Relaxed point defects in GeCuPS (Pca21)

Each is one defect in a periodic cell, named by the atoms that it adds and removes. Nearby atoms may have rearranged, and its site needn't be the most stable one. Unless it was free, the lattice is the bulk crystal's, which may come from another functional.

Ge in place of one S atom (Cu16Ge17P16S15, charge -1, atomic moments summing to 0.6 μB), relaxed in r2SCAN:
64
Lattice="-6.4751 -7.4854 6.182 6.4751 -7.4854 6.182 -6.4751 7.4854 6.182" pbc="T T T"
S 0.495 -2.829 2.365
Ge -0.501 -0.961 3.013
P -3.768 -6.44 5.368
P 2.706 -6.443 5.368
S -3.684 -2.854 5.38
P -0.52 -1.026 5.38
P -3.754 1.024 5.385
S -0.503 -4.619 5.457
Ge -5.988 -6.527 6.09
Ge 0.474 -6.516 6.097
Cu -5.846 -2.801 6.121
Ge -2.751 -0.974 6.1
Ge -5.978 0.947 6.128
Cu -2.652 -4.74 6.272
Cu 3.81 -4.736 6.277
Cu 0.586 -2.737 6.276
Cu -2.665 2.751 6.274
Cu -5.896 4.743 6.274
Ge -5.807 -2.998 8.431
P -2.733 -8.525 8.455
P 3.753 -8.476 8.459
P -5.971 -6.469 8.465
P 0.536 -6.429 8.457
S -2.688 -4.713 8.545
P -2.75 -1.064 8.47
P -6.006 1.069 8.48
S 0.455 -10.264 8.55
S 3.774 -4.609 8.556
S 0.494 -2.81 8.552
S -2.778 2.816 8.552
Ge -6.934 -1.024 9.118
Ge -0.529 -8.369 9.212
Ge -3.746 -6.559 9.196
Ge 2.755 -6.493 9.196
Ge -0.509 -0.925 9.178
Ge -3.79 0.937 9.184
Cu 2.64 -10.2 9.299
Cu -3.824 -10.235 9.365
Cu -7.074 -4.796 9.413
Cu -0.546 -4.719 9.374
Cu -7.079 2.796 9.374
Cu -3.658 -2.829 9.467
P -7.019 -0.978 11.519
P -0.521 -1.032 11.543
S -0.526 -12.156 11.587
S -3.736 -10.313 11.641
P -0.5 -8.541 11.571
P -3.746 -6.461 11.557
S -0.49 -4.653 11.645
S -10.215 -2.833 11.637
S -6.971 -4.64 11.653
S -3.737 -2.829 11.701
Ge -2.728 -8.443 12.311
Ge -5.974 -6.523 12.285
Ge -9.216 -0.944 12.27
Ge -2.741 -0.929 12.281
Cu -2.645 -4.747 12.456
Cu -5.937 -2.694 12.451
P -5.972 -6.412 14.641
P -2.73 -8.48 14.662
S -2.757 -4.631 14.724
Ge -3.753 -6.512 15.369
Cu -3.82 -10.215 15.54
Cu -7.094 -4.698 15.498

Ge in place of one P atom (Cu16Ge17P15S16, charge -1), relaxed in r2SCAN:
64
Lattice="-6.4751 -7.4854 6.182 6.4751 -7.4854 6.182 -6.4751 7.4854 6.182" pbc="T T T"
S 0.491 -2.864 2.368
Ge -0.473 -0.946 2.986
P -3.754 -6.453 5.349
P 2.732 -6.469 5.369
P -0.528 -1.054 5.36
P -3.742 1.022 5.36
S -0.484 -4.662 5.452
S -3.744 -2.848 5.454
Ge -5.98 -6.527 6.092
Ge 0.509 -6.543 6.093
Ge -2.738 -0.97 6.086
Ge -5.967 0.949 6.081
Cu 3.831 -4.737 6.245
Cu -2.649 -4.746 6.274
Cu -5.915 -2.775 6.262
Cu 0.579 -2.755 6.27
Cu -2.676 2.748 6.271
Cu -5.896 4.737 6.275
P -2.732 -1.039 8.444
P -5.952 1.042 8.447
S 0.507 -10.323 8.542
P -2.705 -8.513 8.463
P 3.758 -8.542 8.456
P 0.528 -6.471 8.456
Ge -6.03 -6.31 8.496
S 3.68 -4.644 8.525
S 0.505 -2.826 8.543
S -2.758 2.83 8.542
S -2.672 -4.649 8.553
S -5.98 -2.811 8.551
Ge -0.493 -8.452 9.179
Ge 2.751 -6.554 9.176
Ge -3.732 -6.52 9.166
Ge -0.509 -0.96 9.178
Ge -6.966 -0.93 9.18
Ge -3.733 0.946 9.185
Cu -3.801 -2.77 9.347
Cu -3.823 -10.224 9.357
Cu 2.656 -10.244 9.361
Cu -0.531 -4.743 9.363
Cu -7.056 2.741 9.363
Cu -7.19 -4.544 9.452
P -0.508 -8.525 11.547
P -3.73 -6.457 11.541
P -6.987 -1.037 11.545
P -0.505 -1.031 11.526
S -0.506 -12.137 11.563
S -3.736 -10.316 11.634
S -0.49 -4.656 11.636
S -10.208 -2.828 11.632
S -3.732 -2.847 11.628
S -6.979 -4.641 11.697
Ge -5.966 -6.552 12.249
Ge -2.733 -8.437 12.269
Ge -2.721 -0.972 12.274
Ge -9.212 -0.946 12.278
Cu -2.649 -4.741 12.458
Cu -5.88 -2.741 12.455
P -2.712 -8.522 14.633
P -5.953 -6.474 14.613
S -2.736 -4.656 14.734
Ge -3.73 -6.541 15.364
Cu -3.821 -10.224 15.544
Cu -7.06 -4.746 15.475

Ge in place of one Cu atom (Cu15Ge17P16S16, charge +3), relaxed in r2SCAN:
64
Lattice="-6.4751 -7.4854 6.182 6.4751 -7.4854 6.182 -6.4751 7.4854 6.182" pbc="T T T"
S 0.494 -2.838 2.363
Ge -0.507 -0.971 2.997
P -3.727 1.083 5.341
P -3.737 -6.459 5.355
P 2.736 -6.453 5.374
S -3.753 -2.833 5.436
P -0.526 -1.049 5.363
S -0.507 -4.64 5.457
Ge -5.916 -6.607 6.139
Ge 0.503 -6.514 6.094
Ge -2.714 -0.844 6.142
Ge -5.909 1.03 6.133
Ge -5.889 -2.793 6.239
Cu -2.644 -4.756 6.278
Cu 3.797 -4.716 6.283
Cu 0.567 -2.752 6.278
Cu -2.631 2.777 6.274
Cu -5.891 4.745 6.27
P -2.724 -8.536 8.457
P 3.748 -8.532 8.465
P -5.949 -6.466 8.477
P 0.52 -6.435 8.46
S -2.735 -4.658 8.544
S 3.735 -4.64 8.547
S -5.98 -2.832 8.524
P -2.722 -1.027 8.477
P -5.936 1.082 8.478
S 0.499 -2.846 8.551
S -2.742 2.848 8.551
Ge -0.473 -8.458 9.072
Ge -3.716 -6.542 9.184
Ge 2.751 -6.533 9.157
Ge -0.484 -0.968 9.181
Ge -7.024 -0.844 9.175
Ge -3.714 0.967 9.201
Cu 2.64 -10.277 9.323
Cu -3.829 -10.237 9.359
Cu -7.071 -4.764 9.362
Cu -0.585 -4.737 9.369
Cu -3.793 -2.773 9.352
Cu -7.058 2.768 9.371
P -0.569 -8.41 11.492
P -3.738 -6.463 11.55
P -6.971 -1.031 11.525
P -0.528 -1.03 11.545
S -0.512 -12.115 11.613
S -3.761 -10.338 11.627
S -0.507 -4.653 11.641
S -6.963 -4.649 11.622
S -10.214 -2.838 11.646
S -3.731 -2.847 11.616
Ge -2.818 -8.473 12.316
Ge -5.978 -6.533 12.277
Ge -9.204 -0.972 12.272
Ge -2.753 -0.968 12.284
Cu -5.882 -2.755 12.408
Cu -2.659 -4.74 12.456
P -5.977 -6.455 14.647
P -2.757 -8.531 14.666
S -2.732 -4.658 14.732
S -5.96 -2.858 14.685
Ge -3.754 -6.521 15.359
Cu -7.069 -4.693 15.494
Cu -3.833 -10.246 15.559

Ge in place of one Cu atom (Cu15Ge17P16S16, charge +1), relaxed in r2SCAN:
64
Lattice="-6.4751 -7.4854 6.182 6.4751 -7.4854 6.182 -6.4751 7.4854 6.182" pbc="T T T"
S 0.482 -2.815 2.391
Ge -0.502 -0.924 3.012
S -3.42 -2.737 5.336
P 2.672 -6.453 5.381
P -3.781 -6.416 5.372
P -0.448 -0.988 5.375
P -3.732 1.091 5.364
S -0.495 -4.655 5.458
Ge -6.001 -6.659 6.075
Ge 0.468 -6.548 6.108
Ge -2.63 -0.815 6.116
Ge -5.934 0.964 6.122
Ge -5.763 -3.117 6.169
Cu -2.627 2.809 6.238
Cu -2.64 -4.74 6.282
Cu 3.644 -4.7 6.343
Cu 0.576 -2.749 6.274
Cu -5.875 4.656 6.306
P 3.762 -8.476 8.433
P -5.957 -6.44 8.434
P -2.732 -8.506 8.467
P 0.512 -6.448 8.465
S -2.746 -4.629 8.541
S 0.491 -2.846 8.543
P -2.712 -0.999 8.465
P -5.953 1.06 8.475
S -2.794 2.869 8.505
S 0.492 -10.339 8.581
S 3.73 -4.623 8.579
S -6.005 -2.767 8.628
Ge -0.496 -8.438 9.169
Ge -3.727 -6.516 9.182
Ge 2.738 -6.514 9.182
Ge -0.484 -0.965 9.194
Ge -7.019 -0.871 9.233
Ge -3.73 0.983 9.205
Cu 2.668 -10.222 9.276
Cu -3.831 -10.214 9.362
Cu -7.049 -4.731 9.356
Cu -0.584 -4.735 9.363
Cu -3.806 -2.728 9.356
Cu -7.061 2.763 9.37
S -0.814 -12.51 11.478
P -3.685 -6.428 11.546
S -3.746 -10.292 11.631
P -0.525 -8.486 11.553
S -0.481 -4.677 11.634
S -6.942 -4.642 11.628
S -10.224 -2.801 11.636
S -3.752 -2.808 11.633
P -0.51 -1.157 11.554
P -7.023 -1.04 11.585
Ge -2.754 -8.431 12.307
Ge -5.906 -6.508 12.253
Ge -9.236 -0.927 12.288
Ge -2.73 -0.935 12.257
Cu -2.638 -4.685 12.438
Cu -5.897 -2.745 12.471
P -5.949 -6.47 14.609
P -2.746 -8.497 14.665
S -2.731 -4.644 14.713
Ge -3.748 -6.501 15.37
Cu -7.113 -4.768 15.422
Cu -3.837 -10.215 15.55

S in place of one P atom (Cu40Ge40P39S41, charge +1), relaxed in r2SCAN:
160
Lattice="0 14.9708 0 6.4751 7.4854 -12.364 -12.9502 7.4854 -6.182" pbc="T T T"
P -2.725 13.94 -16.272
S -5.901 15.937 -16.313
P -2.72 21.439 -16.265
P -5.959 23.497 -16.263
S -2.752 17.839 -16.192
S -5.961 19.627 -16.189
S -2.738 25.307 -16.18
S -5.97 27.119 -16.177
Ge -7.037 13.956 -15.504
Ge -0.486 14.012 -15.538
Ge -3.634 15.946 -15.502
Ge -6.966 21.506 -15.543
Ge -0.492 21.504 -15.542
Ge -3.73 23.423 -15.54
Cu -3.804 12.231 -15.362
Cu -7.029 17.724 -15.412
Cu -0.586 17.714 -15.377
Cu -3.816 19.733 -15.362
Cu -7.059 25.203 -15.367
Cu -0.577 25.196 -15.37
P -0.509 13.929 -13.17
P 2.722 16.005 -13.171
P -6.991 21.412 -13.179
P -0.52 21.419 -13.173
P -3.753 23.491 -13.172
P 2.713 23.489 -13.18
S -0.509 10.314 -13.089
S -3.734 12.128 -13.085
S 2.728 12.132 -13.089
P -6.989 13.92 -13.148
P -3.746 16.007 -13.149
S -6.978 17.78 -13.129
S -0.513 17.792 -13.093
S -3.743 19.617 -13.083
S 2.72 19.608 -13.089
S -6.98 25.285 -13.084
Ge 3.728 14.016 -12.456
Ge -9.221 21.499 -12.458
Ge -2.747 21.503 -12.451
Ge 3.708 21.497 -12.473
Ge -5.983 23.4 -12.453
Ge -9.231 14.019 -12.445
Ge -2.735 14.009 -12.447
Ge -5.984 15.92 -12.45
Ge 0.494 15.919 -12.447
Ge 0.485 23.406 -12.448
Cu -2.668 10.232 -12.278
Cu 3.792 10.239 -12.291
Cu -5.89 12.201 -12.278
Cu 0.561 12.203 -12.284
Cu -9.148 17.724 -12.29
Cu -2.671 17.728 -12.274
Cu 3.811 17.722 -12.281
Cu -5.918 19.677 -12.304
Cu 0.545 19.686 -12.293
Cu -9.15 25.209 -12.282
P 0.507 8.53 -10.079
P -2.709 13.945 -10.079
P 3.759 13.949 -10.089
P -9.195 13.951 -10.079
P -5.951 16.003 -10.083
P 0.519 16.01 -10.078
P -9.19 21.43 -10.089
P -2.72 21.432 -10.083
P 3.72 21.437 -10.1
P -5.956 23.484 -10.087
S -9.21 10.339 -9.996
S -2.738 10.334 -9.995
S 3.766 10.313 -10.006
S -5.971 12.136 -9.995
S 0.516 12.13 -9.993
S -9.21 17.82 -10.001
S -2.732 17.82 -9.994
S 3.737 17.82 -9.997
S -5.969 19.613 -10.01
S 0.507 19.626 -9.999
Ge -3.728 8.448 -9.361
Ge 2.733 8.458 -9.353
Ge -6.962 14.02 -9.356
Ge -0.476 14.014 -9.355
Ge -10.206 15.938 -9.362
Ge -3.719 15.933 -9.358
Ge 2.749 15.935 -9.357
Ge -6.959 21.495 -9.365
Ge -0.491 21.508 -9.357
Ge -10.196 23.421 -9.377
Cu -7.048 10.227 -9.207
Cu -0.585 10.244 -9.184
Cu -10.284 12.237 -9.198
Cu -3.803 12.234 -9.194
Cu 2.696 12.223 -9.204
Cu -7.048 17.715 -9.207
Cu -0.576 17.726 -9.191
Cu -10.284 19.721 -9.198
Cu -3.804 19.718 -9.195
Cu 2.664 19.72 -9.183
P -0.515 6.45 -6.989
P -10.216 8.527 -6.998
P -3.759 8.514 -6.993
P 2.716 8.521 -6.986
P -6.985 13.928 -6.987
P -0.51 13.934 -6.986
P -10.23 16.011 -6.993
P -3.753 16.003 -6.99
P 2.72 16.006 -6.988
P -6.989 21.405 -6.993
S 2.735 4.646 -6.9
S -6.981 10.31 -6.916
S -0.518 10.325 -6.898
S -10.208 12.143 -6.911
S -3.745 12.136 -6.909
S 2.738 12.13 -6.915
S -6.982 17.799 -6.918
S -0.509 17.812 -6.903
S -10.222 19.618 -6.907
S -3.743 19.617 -6.909
Ge -12.469 8.446 -6.389
Ge -2.746 6.53 -6.272
Ge -5.987 8.427 -6.272
Ge 0.482 8.442 -6.266
Ge -9.215 14.028 -6.27
Ge -2.745 14.016 -6.273
Ge -12.457 15.927 -6.267
Ge -5.984 15.921 -6.272
Ge 0.486 15.93 -6.268
Ge -9.222 21.499 -6.282
Cu 0.572 4.733 -6.098
Cu -9.137 10.248 -6.114
Cu -2.688 10.238 -6.106
Cu -12.361 12.249 -6.107
Cu -5.91 12.199 -6.105
Cu 0.577 12.212 -6.102
Cu -9.137 17.724 -6.104
Cu -2.675 17.725 -6.102
Cu -12.39 19.683 -6.108
Cu -5.908 19.684 -6.105
P -2.722 6.459 -3.903
P -5.962 8.515 -3.903
P 0.513 8.523 -3.9
P -2.723 13.942 -3.903
P -5.958 16.004 -3.904
P 0.517 16.007 -3.895
S -5.978 4.64 -3.815
S 0.502 4.649 -3.808
S -2.749 10.33 -3.815
S -5.987 12.125 -3.815
S 0.502 12.123 -3.813
S -2.728 17.817 -3.807
Ge -0.493 6.536 -3.178
Ge -3.732 8.444 -3.177
Ge -0.487 14.007 -3.189
Ge -3.728 15.933 -3.185
Cu -0.561 2.758 -2.99
Cu -3.815 4.747 -3.011
Cu -0.588 10.229 -3.015
Cu -3.822 12.233 -3.012
P -0.517 6.459 -0.812
P -0.527 13.914 -0.807
S -0.511 2.861 -0.693
S -0.51 10.32 -0.728
